Relaxed structures: F-43m NbRuSb(110) on P-4m2 Si3Ge(112) [diamond structure (110)]

3 cells of NbRuSb(110) on 2 of Si3Ge(112), with [1-1-2] along [11-1]; the film is strained by +2.9% and +2.7% in the plane and −2.7% along its normal. The learned potential PET-MAD placed the film on the substrate, for up to three pairs of terminations. DFT then relaxed up to 6 Å on each side of the interface, with the rest of the substrate held and the rest of the film rigid, and the same atoms of each slab alone.

The interface (24 Ge, 8 H, 33 Nb, 33 Ru, 33 Sb and 72 Si atoms), relaxed in r2SCAN+rVV10:
203
Lattice="0 7.7543 0 -10.9406 0 0 0 0 60.48" pbc="T T F"
H -7.36 1.839 7.344
H -1.89 1.839 7.344
H -10.412 3.796 7.33
H -4.942 3.796 7.33
H -7.316 5.804 7.314
H -1.846 5.804 7.314
H -10.456 7.722 7.356
H -4.986 7.722 7.356
Si -9.533 3.798 8.537
Si -4.063 3.798 8.537
Si -8.218 1.865 8.57
Si -2.747 1.865 8.57
Ge -8.224 5.775 8.554
Ge -2.754 5.775 8.554
Si -9.588 7.719 8.573
Si -4.117 7.719 8.573
Si -6.826 1.853 10.457
Si -1.355 1.853 10.457
Ge -10.935 3.818 10.466
Ge -5.465 3.818 10.466
Si -6.844 5.774 10.493
Si -1.374 5.774 10.493
Si -5.474 7.686 10.485
Si -0.004 7.686 10.485
Ge -8.206 1.874 12.409
Ge -2.736 1.874 12.409
Si -9.575 3.836 12.432
Si -4.104 3.836 12.432
Si -8.204 5.747 12.414
Si -2.733 5.747 12.414
Si -9.567 7.663 12.39
Si -4.096 7.663 12.39
Si -5.47 3.805 14.346
Si 0 3.805 14.346
Si -6.838 5.724 14.327
Si -1.368 5.724 14.327
Ge -5.47 7.682 14.346
Ge 0 7.682 14.346
Si -6.838 1.885 14.365
Si -1.368 1.885 14.365
Si -8.205 1.875 16.284
Si -2.735 1.875 16.284
Si -9.573 3.794 16.265
Si -4.103 3.794 16.265
Ge -8.205 5.752 16.284
Ge -2.735 5.752 16.284
Si -9.573 7.71 16.304
Si -4.103 7.71 16.304
Si -6.838 1.865 18.204
Si -1.368 1.865 18.204
Ge -5.47 3.823 18.223
Ge 0 3.823 18.223
Si -6.838 5.781 18.242
Si -1.368 5.781 18.242
Si -5.47 7.7 18.223
Si 0 7.7 18.223
Si -9.573 7.69 20.142
Si -4.103 7.69 20.142
Ge -8.205 1.893 20.162
Ge -2.735 1.893 20.162
Si -9.573 3.851 20.181
Si -4.103 3.851 20.181
Si -8.205 5.77 20.162
Si -2.735 5.77 20.162
Si -6.838 1.922 22.119
Si -1.368 1.922 22.119
Si -5.47 3.841 22.1
Si 0 3.841 22.1
Si -6.838 5.76 22.081
Si -1.368 5.76 22.081
Ge -5.47 7.718 22.1
Ge 0 7.718 22.1
Si -8.205 1.911 24.039
Si -2.735 1.911 24.039
Si -9.573 3.831 24.019
Si -4.103 3.831 24.019
Ge -8.205 5.789 24.039
Ge -2.735 5.789 24.039
Si -9.573 7.746 24.058
Si -4.103 7.746 24.058
Si -1.364 1.863 25.926
Si -6.831 1.866 25.959
Ge -0.021 3.832 25.95
Ge -5.497 3.855 26.015
Si -6.837 5.847 26.037
Si -1.369 5.813 25.997
Si -10.934 7.731 25.976
Si -5.43 7.734 25.993
Si -9.45 3.879 27.774
Ge -2.686 1.896 27.895
Si -4.062 3.818 27.94
Si -2.76 5.778 27.901
Ge -8.174 1.873 27.951
Si -8.218 5.828 27.966
Si -9.66 7.696 27.96
Si -4.129 7.696 27.966
Si -6.548 2.127 29.738
Si -1.267 5.886 29.692
Si -1.3 2.356 29.802
Si -10.593 4.12 29.761
Ge -5.787 7.511 29.786
Ge -0.062 0.316 30.009
Si -4.731 3.542 30.174
Si -7.685 5.875 30.273
Ru -5.358 1.589 31.818
Sb -8.227 1.706 31.834
Ru -9.111 4.339 31.841
Nb -2.674 1.601 31.89
Nb -6.444 4.205 31.909
Sb -4.343 6.793 31.866
Nb -9.671 6.868 31.858
Ru -1.722 6.909 31.868
Sb -0.788 4.446 32.194
Nb -6.28 0.364 33.941
Ru -8.998 0.346 34.031
Sb -0.759 0.399 33.99
Nb -9.91 2.936 34.008
Ru -1.769 2.91 34.01
Sb -4.472 2.968 33.951
Ru -5.389 5.528 33.974
Sb -8.085 5.56 34.045
Nb -2.692 5.579 34.026
Nb -2.653 1.646 36.104
Sb -8.072 1.695 36.128
Ru -5.384 1.653 36.088
Ru -9.04 4.216 36.108
Nb -6.279 4.227 36.104
Sb -0.804 4.274 36.12
Nb -9.941 6.822 36.113
Ru -1.76 6.814 36.097
Sb -4.472 6.87 36.117
Ru -9.042 0.341 38.222
Nb -6.299 0.353 38.221
Sb -0.804 0.391 38.222
Nb -9.946 2.938 38.221
Ru -1.748 2.926 38.222
Sb -4.45 2.975 38.222
Ru -5.395 5.511 38.222
Nb -2.652 5.522 38.221
Sb -8.097 5.56 38.222
Ru -5.395 1.633 40.338
Nb -2.652 1.645 40.337
Sb -8.097 1.683 40.338
Ru -9.042 4.218 40.338
Nb -6.299 4.23 40.337
Sb -0.804 4.268 40.338
Nb -9.946 6.815 40.337
Ru -1.748 6.803 40.338
Sb -4.45 6.853 40.338
Ru -9.042 0.341 42.454
Nb -6.299 0.353 42.454
Sb -0.804 0.391 42.454
Nb -9.946 2.938 42.454
Ru -1.748 2.926 42.454
Sb -4.45 2.975 42.454
Ru -5.395 5.511 42.454
Nb -2.652 5.522 42.454
Sb -8.097 5.56 42.454
Ru -5.395 1.633 44.571
Nb -2.652 1.645 44.57
Sb -8.097 1.683 44.571
Ru -9.042 4.218 44.571
Nb -6.299 4.23 44.57
Sb -0.804 4.268 44.571
Nb -9.946 6.815 44.57
Ru -1.748 6.803 44.571
Sb -4.45 6.853 44.571
Ru -9.042 0.341 46.687
Nb -6.299 0.353 46.686
Sb -0.804 0.391 46.687
Nb -9.946 2.938 46.686
Ru -1.748 2.926 46.687
Sb -4.45 2.975 46.687
Ru -5.395 5.511 46.687
Nb -2.652 5.522 46.686
Sb -8.097 5.56 46.687
Ru -5.396 1.629 48.773
Nb -2.659 1.634 48.773
Sb -8.1 1.678 48.819
Ru -9.043 4.214 48.773
Nb -6.306 4.219 48.773
Sb -0.806 4.263 48.819
Nb -9.953 6.804 48.773
Sb -4.453 6.848 48.819
Ru -1.749 6.799 48.773
Sb -0.776 0.426 50.832
Sb -4.423 3.01 50.832
Sb -8.07 5.595 50.832
Ru -9.068 0.299 50.919
Ru -1.774 2.884 50.919
Ru -5.421 5.469 50.919
Nb -6.274 0.379 50.978
Nb -9.921 2.964 50.978
Nb -2.627 5.548 50.978
Nb -2.709 1.56 52.848
Ru -5.356 1.681 52.819
Nb -6.356 4.144 52.848
Ru -9.003 4.266 52.819
Nb -10.003 6.729 52.848
Ru -1.709 6.851 52.819
Sb -8.109 1.655 53.117
Sb -0.815 4.24 53.117
Sb -4.462 6.825 53.117

The strained slab of F-43m NbRuSb(110) alone (33 Nb, 33 Ru and 33 Sb atoms), relaxed in r2SCAN+rVV10:
99
Lattice="0 7.7543 0 -10.9406 0 0 0 0 34.56" pbc="T T F"
Sb -0.881 4.129 6.547
Sb -4.525 6.715 6.549
Sb -8.171 1.547 6.551
Nb -2.656 1.592 6.87
Ru -5.356 1.655 6.898
Ru -9.005 4.24 6.897
Nb -6.307 4.176 6.872
Nb -9.952 6.761 6.872
Ru -1.709 6.824 6.899
Ru -9.057 0.291 8.81
Nb -6.257 0.38 8.759
Ru -1.762 2.876 8.811
Nb -9.905 2.965 8.759
Ru -5.41 5.461 8.811
Nb -2.612 5.55 8.761
Sb -0.768 0.407 8.903
Sb -4.413 2.992 8.902
Sb -8.061 5.576 8.902
Sb -8.089 1.664 10.928
Sb -0.795 4.249 10.928
Sb -4.442 6.834 10.928
Ru -5.379 1.626 10.973
Nb -2.647 1.613 10.977
Ru -9.026 4.211 10.974
Nb -6.294 4.197 10.976
Nb -9.941 6.782 10.977
Ru -1.732 6.796 10.974
Ru -9.026 0.33 13.066
Nb -6.283 0.341 13.065
Sb -0.787 0.379 13.066
Nb -9.93 2.926 13.065
Ru -1.732 2.914 13.066
Sb -4.434 2.964 13.066
Sb -8.081 5.549 13.066
Ru -5.379 5.499 13.066
Nb -2.636 5.511 13.065
Ru -5.379 1.622 15.182
Nb -2.636 1.634 15.181
Sb -8.081 1.672 15.182
Ru -9.026 4.207 15.182
Nb -6.283 4.219 15.181
Sb -0.787 4.256 15.182
Nb -9.93 6.803 15.181
Sb -4.434 6.841 15.182
Ru -1.732 6.792 15.182
Ru -9.026 0.33 17.298
Nb -6.283 0.341 17.297
Sb -0.787 0.379 17.298
Nb -9.93 2.926 17.297
Ru -1.732 2.914 17.298
Sb -4.434 2.964 17.298
Sb -8.081 5.549 17.298
Ru -5.379 5.499 17.298
Nb -2.636 5.511 17.297
Ru -5.379 1.622 19.414
Nb -2.636 1.634 19.413
Sb -8.081 1.672 19.415
Ru -9.026 4.207 19.414
Nb -6.283 4.219 19.413
Sb -0.787 4.256 19.415
Nb -9.93 6.803 19.413
Sb -4.434 6.841 19.415
Ru -1.732 6.792 19.414
Ru -9.026 0.33 21.531
Nb -6.283 0.341 21.53
Sb -0.787 0.379 21.531
Nb -9.93 2.926 21.53
Ru -1.732 2.914 21.531
Sb -4.434 2.964 21.531
Sb -8.081 5.549 21.531
Ru -5.379 5.499 21.531
Nb -2.636 5.511 21.53
Ru -5.38 1.618 23.616
Nb -2.643 1.623 23.617
Ru -9.026 4.203 23.616
Nb -6.29 4.207 23.617
Nb -9.937 6.792 23.617
Ru -1.733 6.787 23.616
Sb -8.083 1.667 23.662
Sb -0.79 4.252 23.662
Sb -4.436 6.836 23.662
Sb -0.76 0.414 25.676
Sb -4.407 2.999 25.676
Sb -8.054 5.584 25.676
Ru -9.052 0.288 25.763
Nb -6.258 0.367 25.822
Ru -1.758 2.873 25.763
Nb -9.905 2.952 25.822
Ru -5.405 5.458 25.763
Nb -2.611 5.537 25.822
Nb -2.693 1.548 27.692
Ru -5.339 1.67 27.663
Nb -6.34 4.133 27.692
Ru -8.986 4.254 27.663
Nb -9.987 6.718 27.692
Ru -1.692 6.839 27.663
Sb -8.092 1.644 27.961
Sb -0.799 4.229 27.961
Sb -4.446 6.814 27.961
